Relaxed structures: P63mc AlN(11-20) on P-3m1 CaCd2P2(0001)

3 cells of AlN(11-20) on 5 of CaCd2P2(0001), with [1-101] along [1-100]; the film is strained by +3.8% and −4.8% in the plane and +0.8% along its normal. The learned potential PET-MAD placed the film on the substrate, for up to three pairs of terminations. DFT then relaxed up to 6 Å on each side of the interface, with the rest of the substrate held and the rest of the film rigid, and the same atoms of each slab alone.

The interface (72 Al, 20 Ca, 40 Cd, 72 N and 40 P atoms), relaxed in r2SCAN+rVV10:
244
Lattice="0 7.4086 0 -10.6934 -3.7043 0 0 0 60.48" pbc="T T F"
Cd -8.557 -2.467 7.775
Cd -6.419 1.237 7.775
Cd -2.141 1.237 7.775
Cd -4.28 4.941 7.775
Cd -0.003 4.941 7.775
P -6.42 -1.233 8.314
P -8.559 2.472 8.314
P -4.281 2.471 8.314
P -0.004 2.471 8.314
P -2.143 6.176 8.314
Ca -8.554 0.002 10.098
Ca -4.277 0.002 10.098
Ca 0 0.002 10.098
Ca -6.416 3.706 10.098
Ca -2.138 3.706 10.098
P -8.555 -2.469 11.756
P -6.416 1.235 11.756
P -2.139 1.235 11.756
P -4.277 4.939 11.756
P 0 4.94 11.756
Cd -6.416 -1.235 12.592
Cd -8.555 2.469 12.592
Cd -4.277 2.47 12.592
Cd 0 2.47 12.592
Cd -2.139 6.174 12.592
Cd -8.555 -2.469 14.524
Cd -6.416 1.235 14.524
Cd -2.139 1.235 14.524
Cd -4.277 4.939 14.524
Cd 0 4.939 14.524
P -6.416 -1.235 15.383
P -8.555 2.469 15.383
P -4.277 2.47 15.383
P 0 2.47 15.383
P -2.139 6.174 15.383
Ca -8.555 0 17.064
Ca -4.277 0 17.064
Ca 0 0 17.064
Ca -6.416 3.704 17.064
Ca -2.139 3.704 17.064
P -8.555 -2.469 18.744
P -6.416 1.235 18.744
P -2.139 1.235 18.744
P -4.277 4.939 18.744
P 0 4.939 18.744
Cd -6.416 -1.235 19.603
Cd -8.555 2.469 19.603
Cd -4.277 2.47 19.603
Cd 0 2.47 19.603
Cd -2.139 6.174 19.603
Cd -8.555 -2.469 21.535
Cd -6.416 1.235 21.535
Cd -2.139 1.235 21.535
Cd -4.277 4.939 21.535
Cd 0 4.939 21.535
P -6.416 -1.235 22.394
P -8.555 2.469 22.394
P -4.277 2.47 22.394
P 0 2.47 22.394
P -2.139 6.174 22.394
Ca -8.555 0 24.075
Ca -4.277 0 24.075
Ca 0 0 24.075
Ca -6.416 3.704 24.075
Ca -2.139 3.704 24.075
P -8.555 -2.469 25.755
P -6.416 1.235 25.755
P -2.139 1.235 25.755
P -4.277 4.939 25.755
P 0 4.939 25.755
Cd -6.416 -1.235 26.614
Cd -8.555 2.469 26.614
Cd -4.277 2.47 26.614
Cd 0 2.47 26.614
Cd -2.139 6.174 26.614
Cd -8.555 -2.469 28.546
Cd -6.416 1.235 28.546
Cd -2.139 1.235 28.546
Cd -4.277 4.939 28.546
Cd 0 4.939 28.546
P -10.685 -1.239 29.39
P -6.429 -1.24 29.388
P -8.554 2.464 29.395
P -4.268 2.469 29.401
P -2.143 6.172 29.409
Ca -4.323 -0.02 31.042
Ca -2.082 3.696 31.004
Ca -10.676 -3.677 31.098
Ca -8.539 0.012 31.087
Ca -6.46 3.682 31.077
P -10.672 1.337 32.649
P -6.24 1.213 32.813
P -4.529 4.925 32.756
P -8.652 -2.503 32.932
P -2 1.158 32.978
Cd -4.023 2.508 33.344
Cd -2.333 6.091 33.325
Cd -0.033 2.732 33.465
Cd -8.449 2.477 33.57
Cd -6.572 -1.168 33.651
Al -8.998 -2.184 35.546
Al -1.242 0.848 35.537
Al -5.609 1.573 35.543
Al -4.695 4.596 35.538
N -10.689 -1.486 35.642
N -7.7 -0.858 35.627
N -7.314 2.23 35.644
N -4.256 2.82 35.598
N -3.449 5.935 35.608
N -0.522 6.581 35.654
Al -8.374 0.791 35.849
Al -1.784 5.349 35.908
Al -6.628 -1.002 37.127
Al -3.67 -0.35 37.072
N -5.365 0.429 37.054
N -2.343 1.012 37.083
Al -3.131 2.691 37.08
Al -10.183 2.755 37.145
Al -7.237 3.355 37.116
N -8.889 4.16 37.124
N -5.865 4.711 37.056
N -9.534 0.978 37.222
Al -0.122 3.267 37.155
N -1.788 4.066 37.192
Al -9.008 -2.223 38.702
N -7.662 -0.848 38.706
Al -8.432 0.865 38.743
Al -1.318 0.863 38.678
Al -5.455 1.473 38.668
N -7.129 2.285 38.693
N 0 2.253 38.73
N -4.121 2.847 38.685
Al -4.856 4.574 38.666
Al -1.891 5.181 38.738
N -3.566 6.002 38.681
N -0.551 6.56 38.718
N -5.885 4.706 40.247
Al -6.641 -0.986 40.267
Al -3.671 -0.375 40.257
N -5.347 0.431 40.25
N -9.471 1.001 40.284
N -2.338 1.001 40.259
Al -10.213 2.728 40.27
Al -3.097 2.715 40.254
Al -7.221 3.327 40.262
Al -0.11 3.318 40.27
N -8.898 4.128 40.266
N -1.788 4.122 40.278
Al -9.013 -2.231 41.831
N -10.69 -1.43 41.83
N -7.681 -0.849 41.829
Al -8.433 0.869 41.829
Al -1.304 0.869 41.829
Al -5.449 1.473 41.831
N -7.125 2.275 41.83
N -4.117 2.855 41.829
Al -4.869 4.573 41.829
Al -1.884 5.178 41.831
N -3.561 5.979 41.83
N -0.553 6.559 41.829
Al -6.651 -0.984 43.393
Al -3.666 -0.379 43.395
N -5.343 0.422 43.394
N -9.464 1.003 43.393
N -2.335 1.003 43.393
Al -10.216 2.721 43.393
Al -3.087 2.721 43.393
Al -7.231 3.326 43.395
Al -0.102 3.326 43.395
N -8.908 4.127 43.394
N -1.779 4.127 43.394
N -5.899 4.707 43.393
Al -9.013 -2.231 44.958
N -10.69 -1.43 44.958
N -7.681 -0.849 44.957
Al -8.433 0.869 44.957
Al -1.304 0.869 44.957
Al -5.449 1.473 44.958
N -7.125 2.275 44.958
N -4.117 2.855 44.957
Al -4.869 4.573 44.957
Al -1.884 5.178 44.958
N -3.561 5.979 44.958
N -0.553 6.559 44.957
Al -6.651 -0.984 46.521
Al -3.666 -0.379 46.522
N -5.343 0.422 46.522
N -9.464 1.003 46.521
N -2.335 1.003 46.521
Al -10.216 2.721 46.521
Al -3.087 2.721 46.521
Al -7.231 3.326 46.522
Al -0.102 3.326 46.522
N -8.908 4.127 46.522
N -1.779 4.127 46.522
N -5.899 4.707 46.521
Al -9.015 -2.23 48.081
N -10.692 -1.431 48.082
N -7.684 -0.852 48.08
Al -8.43 0.867 48.078
Al -1.301 0.867 48.078
Al -5.451 1.474 48.081
N -7.127 2.274 48.082
N -4.12 2.852 48.08
Al -4.865 4.571 48.078
Al -1.887 5.179 48.081
N -3.563 5.978 48.082
N -0.555 6.557 48.08
Al -6.648 -0.989 49.627
Al -3.67 -0.373 49.628
N -5.35 0.427 49.646
N -9.454 0.998 49.646
N -2.325 0.998 49.646
Al -10.213 2.715 49.627
Al -3.084 2.715 49.627
Al -7.234 3.331 49.628
Al -0.105 3.331 49.628
N -8.914 4.131 49.646
N -1.785 4.131 49.646
N -5.889 4.703 49.646
Al -9.035 -2.237 51.249
N -7.696 -0.863 51.206
Al -8.428 0.85 51.244
Al -1.299 0.85 51.244
Al -5.471 1.467 51.249
N -7.133 2.27 51.212
N -0.004 2.27 51.212
N -4.132 2.842 51.206
Al -4.864 4.554 51.244
Al -1.906 5.172 51.249
N -3.569 5.974 51.212
N -0.567 6.546 51.206
Al -6.479 -1.026 52.582
Al -3.7 -0.192 52.585
Al -10.044 2.679 52.582
Al -2.915 2.679 52.582
Al -7.264 3.513 52.585
Al -0.135 3.513 52.585
N -5.385 0.375 52.749
N -9.493 0.98 52.749
N -2.364 0.98 52.749
N -8.949 4.079 52.749
N -1.82 4.079 52.749
N -5.929 4.685 52.749

The strained slab of P63mc AlN(11-20) alone (72 Al and 72 N atoms), relaxed in r2SCAN+rVV10:
144
Lattice="0 7.4086 0 -10.6934 -3.7043 0 0 0 30.24" pbc="T T F"
N -7.708 -0.887 6.524
N -7.168 2.214 6.524
N -0.039 2.214 6.524
N -4.144 2.817 6.524
N -3.604 5.918 6.524
N -0.58 6.521 6.525
Al -9.046 -2.063 6.688
Al -8.267 0.811 6.692
Al -1.138 0.811 6.692
Al -5.482 1.642 6.688
Al -4.703 4.516 6.692
Al -1.918 5.346 6.689
Al -6.651 -1.02 8.037
Al -3.694 -0.403 8.033
Al -10.215 2.684 8.037
Al -3.086 2.684 8.037
Al -7.258 3.301 8.033
Al -0.129 3.301 8.033
N -5.357 0.402 8.072
N -9.48 0.97 8.078
N -2.351 0.969 8.078
N -8.921 4.107 8.072
N -1.792 4.107 8.072
N -5.916 4.674 8.078
N -7.674 -0.873 9.64
N -7.137 2.262 9.64
N -0.008 2.262 9.639
N -4.11 2.831 9.64
N -3.572 5.966 9.639
N -0.545 6.535 9.64
Al -9.021 -2.245 9.654
Al -8.436 0.843 9.655
Al -1.307 0.843 9.654
Al -5.456 1.459 9.654
Al -4.871 4.547 9.654
Al -1.892 5.163 9.654
Al -6.654 -1.004 11.207
Al -3.673 -0.4 11.206
N -5.349 0.405 11.21
N -9.467 0.981 11.211
N -2.338 0.981 11.211
Al -10.218 2.7 11.207
Al -3.089 2.7 11.207
Al -7.237 3.305 11.206
Al -0.108 3.305 11.206
N -8.914 4.109 11.21
N -1.785 4.109 11.21
N -5.903 4.685 11.211
Al -9.016 -2.25 12.775
N -7.685 -0.868 12.773
Al -8.437 0.849 12.773
Al -1.308 0.849 12.773
Al -5.452 1.454 12.775
N -7.129 2.255 12.774
N 0 2.255 12.774
N -4.12 2.836 12.773
Al -4.872 4.554 12.773
Al -1.887 5.158 12.775
N -3.564 5.96 12.774
N -0.556 6.54 12.773
Al -6.654 -1.003 14.337
Al -3.67 -0.398 14.339
N -5.346 0.403 14.338
N -9.467 0.984 14.337
N -2.338 0.984 14.337
Al -10.219 2.701 14.337
Al -3.09 2.701 14.337
Al -7.234 3.306 14.339
Al -0.105 3.306 14.339
N -8.911 4.107 14.338
N -1.782 4.107 14.338
N -5.903 4.688 14.337
Al -9.016 -2.25 15.902
N -7.685 -0.868 15.901
Al -8.437 0.849 15.901
Al -1.308 0.849 15.901
Al -5.452 1.454 15.902
N -7.129 2.255 15.902
N 0 2.255 15.902
N -4.12 2.836 15.901
Al -4.872 4.554 15.901
Al -1.887 5.158 15.902
N -3.564 5.96 15.902
N -0.556 6.54 15.901
Al -6.654 -1.003 17.465
Al -3.67 -0.398 17.466
N -5.346 0.403 17.466
N -9.467 0.984 17.465
N -2.338 0.984 17.465
Al -10.219 2.701 17.465
Al -3.09 2.701 17.465
Al -7.234 3.306 17.466
Al -0.105 3.306 17.466
N -8.911 4.107 17.466
N -1.782 4.107 17.466
N -5.903 4.688 17.465
Al -9.019 -2.249 19.024
N -7.688 -0.871 19.024
Al -8.433 0.848 19.023
Al -1.304 0.848 19.023
Al -5.454 1.455 19.024
N -7.131 2.255 19.026
N -0.002 2.255 19.026
N -4.123 2.833 19.024
Al -4.869 4.552 19.023
Al -1.89 5.159 19.024
N -3.566 5.959 19.026
N -0.559 6.537 19.024
Al -6.652 -1.009 20.57
Al -3.673 -0.392 20.572
N -5.353 0.408 20.59
N -9.457 0.979 20.59
N -2.328 0.979 20.59
Al -10.216 2.696 20.57
Al -3.087 2.696 20.57
Al -7.237 3.312 20.572
Al -0.109 3.312 20.572
N -8.918 4.112 20.59
N -1.789 4.112 20.59
N -5.893 4.684 20.59
Al -9.038 -2.256 22.193
N -7.699 -0.882 22.15
Al -8.432 0.831 22.188
Al -1.303 0.83 22.188
Al -5.474 1.448 22.193
N -7.136 2.251 22.156
N -0.007 2.251 22.156
N -4.135 2.822 22.15
Al -4.867 4.535 22.188
Al -1.909 5.153 22.193
N -3.572 5.955 22.156
N -0.571 6.527 22.15
Al -6.483 -1.045 23.526
Al -3.703 -0.211 23.529
Al -10.047 2.659 23.526
Al -2.918 2.659 23.526
Al -7.267 3.493 23.529
Al -0.138 3.493 23.529
N -5.388 0.355 23.693
N -9.497 0.961 23.693
N -2.368 0.961 23.693
N -8.953 4.06 23.693
N -1.824 4.06 23.693
N -5.932 4.665 23.693
